Relaxed surfaces of Ba10Mo10O29 (P4/m)

Miller indices refer to the conventional cell with roughly a = 9.1 Å, c = 8.1 Å. A slab's termination, or an adsorbate's site, needn't be the most stable one. Unless it was free, the lattice is the bulk crystal's, which may come from another functional.

A (110) slab (20 Ba, 20 Mo and 58 O atoms, net moment 3 μB), relaxed in r2SCAN with the first 39 atoms held:
98
Lattice="8.0205 0 0 0 12.8874 0 0 0 29.3121" pbc="T T F"
O 0 5.15 12.367
Mo 2.008 5.148 12.392
Mo 6.013 5.148 12.392
O 4.01 5.152 12.416
Ba 0 11.588 12.43
Ba 4.01 11.621 12.354
O 2.008 3.222 13.038
O 6.012 3.222 13.038
O 2.008 9.666 13.038
O 6.012 9.666 13.038
Ba 0 7.743 13.646
O 0 1.294 13.709
Mo 2.008 1.296 13.684
O 4.01 1.291 13.66
Mo 6.013 1.296 13.684
Ba 4.01 7.711 13.722
O 1.943 5.804 14.344
O 6.077 5.804 14.344
O 2.02 12.245 14.32
O 6 12.245 14.32
Ba 0 3.83 14.96
Ba 4.01 3.906 14.993
O 0 10.337 14.966
Mo 2.008 10.311 14.964
O 4.01 10.288 14.968
Mo 6.013 10.311 14.964
O 2.02 1.94 15.617
O 6 1.94 15.617
O 1.943 8.36 15.621
O 6.077 8.36 15.621
Ba 0 0 16.26
Ba 4.01 0 16.26
Mo 1.923 6.444 16.26
O 4.01 6.444 16.26
Mo 6.097 6.444 16.26
O 1.943 4.528 16.899
O 6.077 4.528 16.899
O 2.02 10.948 16.903
O 6 10.948 16.903
O 6.015 12.109 8.017
O 2.006 11.911 8.148
Ba 0.016 10.326 8.597
Ba 3.997 10.333 8.586
O 2.006 1.758 9.247
O 6.013 8.387 9.212
O 2.008 8.389 9.256
Mo 2 0.056 9.695
Mo 6.023 12.731 9.714
O 4.018 12.815 9.82
O 8.017 12.813 9.814
Ba 4.024 6.438 9.91
Ba 8.007 6.435 9.907
O 6.005 4.569 10.474
O 2.013 4.659 10.5
O 2.002 10.884 10.562
O 6.022 10.961 10.571
Ba 0.019 2.591 11.025
Ba 3.992 2.594 11.023
Mo 2.01 9.018 11.112
O 4.026 8.998 11.11
Mo 6.01 8.99 11.104
O 8.005 8.993 11.104
O 1.993 0.622 11.734
O 6.027 0.686 11.741
O 6.006 7.069 11.744
O 2.015 7.112 11.769
Mo 2.002 2.566 17.539
Mo 6.019 2.563 17.54
Ba 4.012 8.998 17.53
O 0 2.519 17.599
O 4.01 2.6 17.599
Ba 8.019 9.091 17.577
O 1.955 7.081 18.209
O 6.065 7.078 18.202
O 2.043 0.623 18.264
O 5.977 0.627 18.27
Ba 0.002 5.21 18.834
Ba 4.008 5.254 18.764
Mo 2.037 11.501 18.846
Mo 5.983 11.514 18.862
O 0.002 11.625 18.861
O 4.008 11.591 18.986
O 2.009 9.671 19.481
O 6.011 9.664 19.48
O 1.989 3.085 19.611
O 6.032 3.084 19.612
Ba 0 1.213 19.986
Ba 4.01 1.298 20
Mo 1.997 7.79 20.03
Mo 6.023 7.796 20.024
O 4.013 7.791 20.095
O 8.017 7.808 20.147
O 2.008 5.922 20.816
O 6.012 5.922 20.81
Mo 2.004 4.107 21.237
Mo 6.017 4.111 21.234
O 4.013 3.912 21.369
O 8.018 3.92 21.401

A (110) slab (20 Ba, 20 Mo and 58 O atoms, net moment 0.6 μB), relaxed in r2SCAN with the first 35 atoms held:
98
Lattice="8.0205 0 0 0 12.8874 0 0 0 28.6874" pbc="T T F"
Mo 1.923 0 12.428
O 4.01 0 12.428
Mo 6.097 0 12.428
Ba 0 6.444 12.428
Ba 4.01 6.444 12.428
O 2.02 4.504 13.07
O 6 4.504 13.07
O 1.943 10.971 13.067
O 6.077 10.971 13.067
Ba 4.01 2.538 13.694
Ba 0 2.613 13.727
O 0 8.994 13.722
Mo 2.008 9.02 13.723
O 4.01 9.044 13.719
Mo 6.013 9.02 13.723
O 1.943 0.639 14.344
O 6.077 0.639 14.344
O 2.02 7.086 14.367
O 6 7.086 14.367
O 0 5.15 14.978
Mo 2.008 5.148 15.003
Mo 6.013 5.148 15.003
O 4.01 5.152 15.027
Ba 0 11.588 15.041
Ba 4.01 11.621 14.965
O 2.008 3.222 15.649
O 6.012 3.222 15.649
O 2.008 9.666 15.649
O 6.012 9.666 15.649
O 0 1.294 16.321
Mo 2.008 1.296 16.295
O 4.01 1.291 16.271
Mo 6.013 1.296 16.295
Ba 0 7.743 16.258
Ba 4.01 7.711 16.333
O 2.017 0.234 7.876
O 6 0.262 7.911
O 2.008 6.91 8.16
Ba 0.021 5.239 8.716
Ba 3.983 5.193 8.712
O 8.016 11.505 8.686
O 4.016 11.527 8.774
Mo 2.002 11.573 8.759
Mo 6.032 11.574 8.763
O 6.013 3.316 9.213
O 2.009 9.652 9.206
O 6.013 9.66 9.174
O 2.004 3.376 9.253
Ba 8.01 1.406 9.454
Ba 4.031 1.339 9.63
Mo 2.018 7.778 9.744
O 0.022 7.719 9.865
O 3.99 7.736 9.853
Mo 6.003 7.829 9.867
O 5.999 5.805 10.462
O 1.928 12.205 10.511
O 6.097 12.183 10.533
O 2.023 5.788 10.58
Mo 2.001 3.84 11.15
O 4.03 3.838 11.131
Mo 6.022 3.845 11.103
O 8.002 3.906 11.12
Ba 0.009 10.199 11.152
Ba 4.005 10.301 11.202
O 6.093 1.905 11.713
O 1.94 1.97 11.719
O 2.015 8.39 11.737
O 6.007 8.369 11.795
O 6.051 5.79 16.928
O 1.981 5.768 16.954
O 2.005 12.263 16.992
O 6.025 12.252 16.984
Ba 4.053 3.989 17.43
Ba 0 3.928 17.599
O 0.003 10.307 17.616
Mo 2 10.318 17.612
O 4.012 10.276 17.611
Mo 6.026 10.309 17.605
O 5.883 1.93 18.313
O 2.003 8.393 18.314
O 6.029 8.378 18.328
O 2.046 1.896 18.404
Ba 4.031 12.725 18.825
Mo 6.038 6.434 18.965
Mo 2.008 6.47 18.964
O 4.039 6.493 18.98
O 8.013 6.505 19.026
Ba 8 12.878 18.973
O 6.049 4.471 19.537
O 1.994 4.494 19.636
O 1.992 10.918 19.55
O 6.028 10.909 19.55
Mo 2.578 2.806 19.997
Ba 0.002 9.123 20.044
Ba 4.021 9.093 20.039
Mo 5.75 2.684 20.123
O 4.013 1.812 20.679
O 7.085 1.904 20.939
